Relaxed crystal structures

BaSnGe (Pnma), relaxed in r2SCAN:
{"group": "Pnma", "cell": {"a": 9.633, "b": 7.144, "c": 12.084}, "sites": [["Ba", "4c", 0.012, 0.25, 0.6847], ["Ba", "4c", 0.8474, 0.25, 0.1001], ["Ge", "4c", 0.4188, 0.25, 0.0849], ["Ge", "4c", 0.2003, 0.25, 0.9536], ["Sn", "8d", 0.1897, 0.0477, 0.1453]]}

BaSnGe (Pnma), relaxed in r2SCAN:
{"group": "Pnma", "cell": {"a": 9.414, "b": 7.08, "c": 12.182}, "sites": [["Ba", "4c", 0.0181, 0.25, 0.6973], ["Ba", "4c", 0.8483, 0.25, 0.0924], ["Sn", "4c", 0.4426, 0.25, 0.0997], ["Sn", "4c", 0.1923, 0.25, 0.9579], ["Ge", "8d", 0.1942, 0.0681, 0.1562]]}

BaSrSn (Pnma), relaxed in r2SCAN:
{"group": "Pnma", "cell": {"a": 8.955, "b": 5.484, "c": 10.153}, "sites": [["Ba", "4c", 0.0228, 0.25, 0.6798], ["Sr", "4c", 0.1474, 0.25, 0.0754], ["Sn", "4c", 0.7642, 0.25, 0.1056]]}

CsSnSb (Pnma), relaxed in r2SCAN:
{"group": "Pnma", "cell": {"a": 10.441, "b": 8.075, "c": 13.432}, "sites": [["Cs", "4c", 0.0276, 0.25, 0.6852], ["Cs", "4c", 0.8177, 0.25, 0.0889], ["Sb", "4c", 0.4056, 0.25, 0.1019], ["Sb", "4c", 0.1939, 0.25, 0.9647], ["Sn", "8d", 0.1733, 0.0688, 0.1498]]}

CsSnBi (Pnma), relaxed in r2SCAN:
{"group": "Pnma", "cell": {"a": 10.523, "b": 8.241, "c": 13.332}, "sites": [["Cs", "4c", 0.03, 0.25, 0.6858], ["Cs", "4c", 0.8281, 0.25, 0.0757], ["Bi", "4c", 0.4195, 0.25, 0.1195], ["Bi", "4c", 0.199, 0.25, 0.9689], ["Sn", "8d", 0.1774, 0.0726, 0.1623]]}

CsSnBi (Imm2), relaxed in r2SCAN:
{"group": "Imm2", "cell": {"a": 6.933, "b": 7.465, "c": 10.198}, "sites": [["Cs", "2a", 0, 0, 0], ["Cs", "2b", 0, 0.5, 0.2577], ["Sn", "4d", 0, 0.1986, 0.5977], ["Bi", "4c", 0.2193, 0, 0.387]]}

CsSnBi (Cmc21), relaxed in r2SCAN:
{"group": "Cmc2_1", "cell": {"a": 7.383, "b": 12.239, "c": 11.713}, "sites": [["Cs", "4a", 0, 0.3299, 0.063], ["Cs", "4a", 0, 0.3418, 0.4387], ["Bi", "4a", 0, -0.0193, 0.0275], ["Bi", "4a", 0, 0.8491, 0.2532], ["Sn", "8b", 0.1988, 0.0628, 0.2417]]}

CsSnBi (P-4m2), relaxed in r2SCAN:
{"group": "P-4m2", "cell": {"a": 7.199, "c": 10.16}, "sites": [["Cs", "1b", 0.5, 0.5, 0], ["Cs", "1d", 0, 0, 0.5], ["Cs", "2g", 0, 0.5, 0.2485], ["Sn", "4j", 0.2919, 0, 0.1404], ["Bi", "4k", 0.2097, 0.5, 0.6479]]}

RbSnBi (Pnma), relaxed in r2SCAN:
{"group": "Pnma", "cell": {"a": 10.277, "b": 7.923, "c": 12.801}, "sites": [["Rb", "4c", 0.0282, 0.25, 0.6853], ["Rb", "4c", 0.8394, 0.25, 0.0745], ["Bi", "4c", 0.431, 0.25, 0.1203], ["Bi", "4c", 0.2024, 0.25, 0.9634], ["Sn", "8d", 0.1827, 0.0651, 0.1654]]}

CsSnBi (Cmc21), relaxed in r2SCAN:
{"group": "Cmc2_1", "cell": {"a": 4.549, "b": 14.026, "c": 7.781}, "sites": [["Cs", "4a", 0, 0.0297, 0], ["Sn", "4a", 0, 0.3163, 0.1943], ["Bi", "4a", 0, 0.3097, 0.8031]]}
